Relaxed surfaces of LaNi (Cmcm)

Miller indices refer to the conventional cell with roughly a = 3.9 Å, b = 10.8 Å, c = 4.4 Å. A slab's termination, or an adsorbate's site, needn't be the most stable one. Unless it was free, the lattice is the bulk crystal's, which may come from another functional.

A (010) slab (6 La and 6 Ni atoms), relaxed in r2SCAN:
12
Lattice="3.8203 0 0 0 4.3201 0 0 0 29.5853" pbc="T T F"
La 0 1.08 7.764
Ni 1.91 3.24 8.611
Ni 1.91 1.08 9.995
La 0 3.24 10.734
La 1.91 1.08 13.331
Ni 0 3.24 14.012
Ni 0 1.08 15.573
La 1.91 3.24 16.254
La 0 1.08 18.851
Ni 1.91 3.24 19.59
Ni 1.91 1.08 20.974
La 0 3.24 21.822
